Relaxed surfaces of Ni3Fe2 (I4/mmm)

Miller indices refer to the conventional cell with roughly a = 2.5 Å, c = 17.8 Å. A slab's termination, or an adsorbate's site, needn't be the most stable one. Unless it was free, the lattice is the bulk crystal's, which may come from another functional.

A (105) slab (10 Fe and 15 Ni atoms, net moment 37.5 μB), relaxed in RPBE:
25
Lattice="2.5399 0 0 -1.27 10.9967 0 0 0 22.4425" pbc="T T F"
Ni 0 1.478 7.134
Ni 1.27 3.671 7.097
Fe 0 5.884 7.096
Ni 1.27 8.091 7.108
Fe 0 10.297 7.089
Fe 0 4.373 9.144
Ni 1.27 6.574 9.141
Fe 0 8.782 9.141
Ni 1.27 10.977 9.146
Ni 1.27 2.181 9.155
Ni 1.27 0.723 11.226
Fe 0 2.929 11.225
Ni 1.27 5.13 11.221
Fe 0 7.331 11.217
Ni 1.27 9.537 11.216
Fe 0 1.478 13.301
Ni 1.27 3.686 13.301
Fe 0 5.887 13.299
Ni 1.27 8.079 13.288
Ni 0 10.28 13.296
Ni 1.27 2.169 15.335
Fe 0 4.377 15.346
Ni 1.27 6.59 15.345
Ni 0 8.783 15.309
Fe 1.27 10.96 15.353

A (105) slab with H added as an adsorbate (30 Fe, 1 H and 45 Ni atoms, net moment 113 μB), relaxed in RPBE with the first 45 atoms held:
76
Lattice="7.6198 0 0 -1.27 10.9967 0 0 0 22.4425" pbc="T T F"
Ni 1.27 3.671 5.847
Ni 3.81 3.671 5.847
Ni 6.35 3.671 5.847
Fe 0 5.884 5.846
Fe 2.54 5.884 5.846
Fe 5.08 5.884 5.846
Fe 0 10.297 5.839
Fe 2.54 10.297 5.839
Fe 5.08 10.297 5.839
Ni 0 1.478 5.884
Ni 2.54 1.478 5.884
Ni 5.08 1.478 5.884
Ni 1.27 8.091 5.858
Ni 3.81 8.091 5.858
Ni 6.35 8.091 5.858
Ni 1.27 2.181 7.905
Ni 3.81 2.181 7.905
Ni 6.35 2.181 7.905
Fe 0 4.373 7.894
Fe 2.54 4.373 7.894
Fe 5.08 4.373 7.894
Ni 1.27 6.574 7.891
Ni 3.81 6.574 7.891
Ni 6.35 6.574 7.891
Fe 0 8.782 7.891
Fe 2.54 8.782 7.891
Fe 5.08 8.782 7.891
Ni 1.27 10.977 7.896
Ni 3.81 10.977 7.896
Ni 6.35 10.977 7.896
Ni 1.27 0.723 9.976
Ni 3.81 0.723 9.976
Ni 6.35 0.723 9.976
Fe 0 2.929 9.975
Fe 2.54 2.929 9.975
Fe 5.08 2.929 9.975
Ni 1.27 5.13 9.971
Ni 3.81 5.13 9.971
Ni 6.35 5.13 9.971
Fe 0 7.331 9.967
Fe 2.54 7.331 9.967
Fe 5.08 7.331 9.967
Ni 1.27 9.537 9.966
Ni 3.81 9.537 9.966
Ni 6.35 9.537 9.966
Ni 1.27 3.676 12.039
Ni 1.27 8.078 12.037
Ni 3.81 8.078 12.037
Ni 6.35 8.078 12.037
Ni 0 10.281 12.045
Ni 2.542 10.28 12.043
Ni 5.079 10.279 12.044
Fe 0.001 1.475 12.051
Fe 2.538 1.475 12.051
Fe 5.08 1.485 12.055
Ni 3.807 3.689 12.055
Ni 6.353 3.69 12.056
Fe 0.003 5.882 12.052
Fe 2.538 5.882 12.052
Fe 5.08 5.883 12.051
Ni 1.27 2.168 14.119
Ni 3.819 2.164 14.082
Ni 6.341 2.163 14.082
Fe 0.019 4.389 14.113
Fe 2.521 4.391 14.113
Fe 5.08 4.377 14.089
Ni 1.27 6.617 14.09
Ni 3.809 6.587 14.093
Ni 6.352 6.588 14.094
Ni -0.003 8.787 14.056
Ni 2.542 8.786 14.055
Ni 5.081 8.781 14.056
Fe -1.266 10.964 14.099
Fe 1.267 10.963 14.099
Fe 3.811 10.952 14.1
H 1.271 3.552 15.123

A (105) slab with H added as an adsorbate (30 Fe, 1 H and 45 Ni atoms, net moment 113 μB), relaxed in RPBE with the first 45 atoms held:
76
Lattice="7.6198 0 0 -1.27 10.9967 0 0 0 22.4425" pbc="T T F"
Ni 1.27 3.671 5.847
Ni 3.81 3.671 5.847
Ni 6.35 3.671 5.847
Fe 0 5.884 5.846
Fe 2.54 5.884 5.846
Fe 5.08 5.884 5.846
Fe 0 10.297 5.839
Fe 2.54 10.297 5.839
Fe 5.08 10.297 5.839
Ni 0 1.478 5.884
Ni 2.54 1.478 5.884
Ni 5.08 1.478 5.884
Ni 1.27 8.091 5.858
Ni 3.81 8.091 5.858
Ni 6.35 8.091 5.858
Ni 1.27 2.181 7.905
Ni 3.81 2.181 7.905
Ni 6.35 2.181 7.905
Fe 0 4.373 7.894
Fe 2.54 4.373 7.894
Fe 5.08 4.373 7.894
Ni 1.27 6.574 7.891
Ni 3.81 6.574 7.891
Ni 6.35 6.574 7.891
Fe 0 8.782 7.891
Fe 2.54 8.782 7.891
Fe 5.08 8.782 7.891
Ni 1.27 10.977 7.896
Ni 3.81 10.977 7.896
Ni 6.35 10.977 7.896
Ni 1.27 0.723 9.976
Ni 3.81 0.723 9.976
Ni 6.35 0.723 9.976
Fe 0 2.929 9.975
Fe 2.54 2.929 9.975
Fe 5.08 2.929 9.975
Ni 1.27 5.13 9.971
Ni 3.81 5.13 9.971
Ni 6.35 5.13 9.971
Fe 0 7.331 9.967
Fe 2.54 7.331 9.967
Fe 5.08 7.331 9.967
Ni 1.27 9.537 9.966
Ni 3.81 9.537 9.966
Ni 6.35 9.537 9.966
Fe 2.539 1.477 12.046
Fe 5.081 1.477 12.046
Ni 6.349 3.687 12.049
Fe -0.001 5.889 12.046
Fe 2.54 5.887 12.047
Fe 5.08 5.887 12.047
Ni 1.269 8.081 12.035
Ni 3.811 8.08 12.035
Ni 6.349 8.083 12.039
Ni 2.54 10.278 12.039
Fe 0 1.481 12.05
Ni 1.27 3.687 12.05
Ni 3.81 3.673 12.066
Ni 0.003 10.284 12.051
Ni 5.076 10.284 12.052
Ni 1.263 2.177 14.075
Ni 3.81 2.192 14.119
Ni 6.357 2.177 14.075
Fe -0.001 4.389 14.091
Fe 2.537 4.389 14.096
Fe 5.083 4.389 14.096
Ni 1.267 6.597 14.093
Ni 3.812 6.594 14.093
Ni 6.351 6.6 14.095
Ni 0.004 8.793 14.056
Ni 2.54 8.769 14.05
Ni 5.076 8.79 14.057
Fe 1.284 10.96 14.119
Fe 3.797 10.96 14.12
Fe 6.349 10.962 14.095
H 3.81 0.819 15.115

A (105) slab with H added as an adsorbate (30 Fe, 1 H and 45 Ni atoms, net moment 113 μB), relaxed in RPBE with the first 45 atoms held:
76
Lattice="7.6198 0 0 -1.27 10.9967 0 0 0 22.4425" pbc="T T F"
Ni 1.27 3.671 5.847
Ni 3.81 3.671 5.847
Ni 6.35 3.671 5.847
Fe 0 5.884 5.846
Fe 2.54 5.884 5.846
Fe 5.08 5.884 5.846
Fe 0 10.297 5.839
Fe 2.54 10.297 5.839
Fe 5.08 10.297 5.839
Ni 0 1.478 5.884
Ni 2.54 1.478 5.884
Ni 5.08 1.478 5.884
Ni 1.27 8.091 5.858
Ni 3.81 8.091 5.858
Ni 6.35 8.091 5.858
Ni 1.27 2.181 7.905
Ni 3.81 2.181 7.905
Ni 6.35 2.181 7.905
Fe 0 4.373 7.894
Fe 2.54 4.373 7.894
Fe 5.08 4.373 7.894
Ni 1.27 6.574 7.891
Ni 3.81 6.574 7.891
Ni 6.35 6.574 7.891
Fe 0 8.782 7.891
Fe 2.54 8.782 7.891
Fe 5.08 8.782 7.891
Ni 1.27 10.977 7.896
Ni 3.81 10.977 7.896
Ni 6.35 10.977 7.896
Ni 1.27 0.723 9.976
Ni 3.81 0.723 9.976
Ni 6.35 0.723 9.976
Fe 0 2.929 9.975
Fe 2.54 2.929 9.975
Fe 5.08 2.929 9.975
Ni 1.27 5.13 9.971
Ni 3.81 5.13 9.971
Ni 6.35 5.13 9.971
Fe 0 7.331 9.967
Fe 2.54 7.331 9.967
Fe 5.08 7.331 9.967
Ni 1.27 9.537 9.966
Ni 3.81 9.537 9.966
Ni 6.35 9.537 9.966
Fe 2.54 1.479 12.035
Ni 6.35 3.686 12.049
Fe 0.001 5.889 12.048
Fe 2.54 5.889 12.046
Fe 5.079 5.89 12.047
Ni 1.27 8.083 12.035
Ni 3.809 8.082 12.037
Ni 6.35 8.082 12.037
Ni 0.002 10.282 12.045
Ni 2.538 10.282 12.045
Ni 5.08 10.281 12.042
Fe 0.002 1.481 12.057
Fe 5.078 1.481 12.057
Ni 1.27 3.681 12.057
Ni 3.81 3.682 12.056
Ni 1.277 2.179 14.114
Ni 3.803 2.182 14.113
Ni 6.35 2.173 14.079
Fe -0.002 4.386 14.093
Fe 2.538 4.412 14.093
Fe 5.082 4.385 14.087
Ni 1.268 6.603 14.093
Ni 3.813 6.602 14.094
Ni 6.349 6.6 14.094
Ni 0.003 8.79 14.053
Ni 2.535 8.788 14.052
Ni 5.08 8.787 14.057
Fe 1.271 10.977 14.11
Fe 3.811 10.958 14.099
Fe 6.348 10.958 14.096
H 2.541 1.549 15.081
